Relaxed point defects in YRh (Pm-3m)

Each is one defect in a periodic cell, named by the atoms that it adds and removes. Nearby atoms may have rearranged, and its site needn't be the most stable one. Unless it was free, the lattice is the bulk crystal's, which may come from another functional.

Nb in place of one Y atom (NbRh27Y26), relaxed in r2SCAN:
54
Lattice="10.2484 0 0 0 10.2484 0 0 0 10.2484" pbc="T T T"
Nb 0 0 0
Y 3.418 0 0
Y 6.831 0 0
Y 0 3.418 0
Y 3.411 3.411 0
Y 6.838 3.411 0
Y 0 6.831 0
Y 3.411 6.838 0
Y 6.838 6.838 0
Rh 1.59 1.59 1.59
Rh 8.659 1.59 1.59
Rh 1.59 8.659 1.59
Rh 8.659 8.659 1.59
Rh 5.124 1.713 1.713
Rh 1.713 5.124 1.713
Rh 5.124 5.124 1.702
Rh 8.535 5.124 1.713
Rh 5.124 8.535 1.713
Y 0 0 3.418
Y 3.411 0 3.411
Y 6.838 0 3.411
Y 0 3.411 3.411
Y 3.412 3.412 3.412
Y 6.836 3.412 3.412
Y 0 6.838 3.411
Y 3.412 6.836 3.412
Y 6.836 6.836 3.412
Rh 1.713 1.713 5.124
Rh 5.124 1.702 5.124
Rh 8.535 1.713 5.124
Rh 1.702 5.124 5.124
Rh 5.124 5.124 5.124
Rh 8.547 5.124 5.124
Rh 1.713 8.535 5.124
Rh 5.124 8.547 5.124
Rh 8.535 8.535 5.124
Y 0 0 6.831
Y 3.411 0 6.838
Y 6.838 0 6.838
Y 0 3.411 6.838
Y 3.412 3.412 6.836
Y 6.836 3.412 6.836
Y 0 6.838 6.838
Y 3.412 6.836 6.836
Y 6.836 6.836 6.836
Rh 5.124 1.713 8.535
Rh 1.713 5.124 8.535
Rh 5.124 5.124 8.547
Rh 8.535 5.124 8.535
Rh 5.124 8.535 8.535
Rh 1.59 1.59 8.659
Rh 8.659 1.59 8.659
Rh 1.59 8.659 8.659
Rh 8.659 8.659 8.659
